Relaxed structures: Im-3m Cr(100) on Fd-3m C(111)

3 cells of Cr(100) on 5 of C(111), with [011] along [1-21]; the film is strained by +4.5% and +0.5% in the plane and −2.7% along its normal. The learned potential PET-MAD placed the film on the substrate, for up to three pairs of terminations. DFT then relaxed up to 6 Å on each side of the interface, with the rest of the substrate held and the rest of the film rigid, and the same atoms of each slab alone.

The interface (C70Cr24H5), relaxed in r2SCAN+rVV10:
99
Lattice="0 4.3586 0 -6.2911 -2.1793 0 0 0 40.32" pbc="T T F"
H -5.031 -1.453 7.344
H -6.29 0.726 7.344
H -3.773 0.726 7.344
H -1.257 0.726 7.344
H -2.515 2.905 7.344
C -5.032 -1.453 8.444
C -3.774 0.726 8.444
C -1.258 0.726 8.444
C -2.516 2.905 8.444
C 0 2.905 8.444
C -6.29 -0.727 8.928
C -3.774 -0.727 8.928
C -5.032 1.452 8.928
C -2.516 1.452 8.928
C -1.258 3.631 8.928
C -3.775 -0.727 10.47
C -5.033 1.453 10.47
C -2.516 1.453 10.47
C 0 1.452 10.47
C -1.258 3.632 10.47
C -5.033 0 10.983
C -2.516 0 10.983
C -3.774 2.179 10.983
C -1.258 2.179 10.983
C 0 4.358 10.983
C -5.033 0 12.521
C -2.517 0 12.521
C 0 0 12.521
C -3.775 2.179 12.521
C -1.258 2.179 12.521
C -5.033 -1.453 13.034
C -3.775 0.726 13.034
C -1.258 0.726 13.034
C -2.517 2.906 13.034
C 0 2.906 13.034
C -5.033 -1.453 14.575
C -3.775 0.726 14.575
C -1.258 0.726 14.575
C -2.517 2.906 14.575
C 0 2.906 14.575
C -3.775 -0.726 15.089
C -5.033 1.453 15.089
C -2.517 1.453 15.089
C 0 1.453 15.089
C -1.258 3.632 15.089
C -3.775 -0.726 16.63
C -5.033 1.453 16.63
C -2.517 1.453 16.63
C 0 1.453 16.63
C -1.258 3.632 16.63
C -5.033 0 17.143
C -2.517 0 17.143
C 0 0 17.143
C -3.775 2.179 17.143
C -1.258 2.179 17.143
C -5.034 -0.002 18.693
C -2.516 0.002 18.689
C -3.776 2.181 18.69
C -1.258 2.18 18.69
C 0 4.358 18.693
C -5.03 -1.455 19.198
C -3.776 0.727 19.191
C -1.257 0.727 19.193
C -2.517 2.91 19.184
C -0.005 2.904 19.196
C -5.03 -1.452 20.778
C -3.772 0.738 20.775
C -1.263 0.739 20.778
C -2.518 2.921 20.75
C -0.006 2.907 20.776
C -6.277 -0.721 21.237
C -5.048 1.457 21.236
C -2.518 1.472 21.221
C -3.775 -0.724 21.258
C -1.261 3.633 21.258
Cr -2.527 2.696 22.948
Cr -4.566 0.454 23.009
Cr -0.493 0.455 23.005
Cr -4.633 2.628 24.531
Cr -0.422 2.629 24.53
Cr -2.527 0.488 24.55
Cr -4.625 0.467 26.005
Cr -0.429 0.467 26.003
Cr -2.527 2.655 25.992
Cr -2.527 0.473 27.487
Cr -4.623 2.65 27.486
Cr -0.43 2.65 27.486
Cr -4.624 0.471 28.972
Cr -0.429 0.471 28.972
Cr -2.527 2.651 28.972
Cr -2.527 0.471 30.408
Cr -4.624 2.651 30.408
Cr -0.429 2.651 30.408
Cr -4.624 0.471 31.843
Cr -0.429 0.471 31.843
Cr -2.527 2.651 31.843
Cr -2.527 0.471 33.278
Cr -4.624 2.651 33.278
Cr -0.429 2.651 33.278

The slab of Fd-3m C(111) alone (C70H5), relaxed in r2SCAN+rVV10:
75
Lattice="0 4.3586 0 -6.2911 -2.1793 0 0 0 28" pbc="T T F"
H -5.031 -1.453 7.023
H -6.29 0.726 7.023
H -3.773 0.726 7.023
H -1.257 0.726 7.023
H -2.515 2.905 7.023
C -5.032 -1.453 8.123
C -3.774 0.726 8.123
C -1.258 0.726 8.123
C -2.516 2.905 8.123
C 0 2.905 8.123
C -6.29 -0.727 8.607
C -3.774 -0.727 8.607
C -5.032 1.452 8.607
C -2.516 1.452 8.607
C -1.258 3.631 8.607
C -3.775 -0.727 10.149
C -5.033 1.453 10.149
C -2.516 1.453 10.149
C 0 1.452 10.149
C -1.258 3.632 10.149
C -5.033 0 10.662
C -2.516 0 10.662
C -3.774 2.179 10.662
C -1.258 2.179 10.662
C 0 4.358 10.662
C -5.033 0 12.199
C -2.517 0 12.199
C 0 0 12.199
C -3.775 2.179 12.199
C -1.258 2.179 12.199
C -5.033 -1.453 12.713
C -3.775 0.726 12.713
C -1.258 0.726 12.713
C -2.517 2.906 12.713
C 0 2.906 12.713
C -5.033 -1.453 14.254
C -3.775 0.726 14.254
C -1.258 0.726 14.254
C -2.517 2.906 14.254
C 0 2.906 14.254
C -3.775 -0.726 14.768
C -5.033 1.453 14.768
C -2.517 1.453 14.768
C 0 1.453 14.768
C -1.258 3.632 14.768
C -3.775 -0.726 16.309
C -5.033 1.453 16.309
C -2.517 1.453 16.309
C 0 1.453 16.309
C -1.258 3.632 16.309
C -5.033 0 16.823
C -2.517 0 16.823
C 0 0 16.823
C -3.775 2.179 16.823
C -1.258 2.179 16.823
C -6.29 -2.179 18.38
C -5.033 0.001 18.38
C -2.517 0.003 18.379
C -3.774 2.18 18.381
C -1.257 2.18 18.379
C -5.033 -1.452 18.862
C -3.775 0.727 18.863
C -1.258 0.727 18.861
C -2.515 2.908 18.861
C 0 2.906 18.863
C -5.032 -1.46 20.549
C -6.29 0.719 20.549
C -1.256 0.719 20.549
C -3.773 0.719 20.553
C -2.514 2.899 20.551
C -6.289 -0.735 20.818
C -3.773 -0.736 20.818
C -5.032 1.445 20.817
C -2.514 1.445 20.818
C -1.256 3.624 20.818

The strained slab of Im-3m Cr(100) alone (Cr24), relaxed in r2SCAN+rVV10:
24
Lattice="0 4.3586 0 -6.2911 -2.1793 0 0 0 24" pbc="T T F"
Cr -4.614 0.455 6.833
Cr -0.42 0.455 6.833
Cr -2.517 2.634 6.833
Cr -2.517 0.455 8.277
Cr -4.614 2.634 8.277
Cr -0.42 2.634 8.277
Cr -4.614 0.455 9.768
Cr -0.42 0.455 9.768
Cr -2.517 2.634 9.768
Cr -2.517 0.455 11.235
Cr -4.614 2.634 11.235
Cr -0.42 2.634 11.235
Cr -4.614 0.455 12.718
Cr -0.42 0.455 12.718
Cr -2.517 2.634 12.718
Cr -2.517 0.455 14.153
Cr -4.614 2.634 14.153
Cr -0.42 2.634 14.153
Cr -4.614 0.455 15.588
Cr -0.42 0.455 15.588
Cr -2.517 2.634 15.588
Cr -2.517 0.455 17.023
Cr -4.614 2.634 17.023
Cr -0.42 2.634 17.023
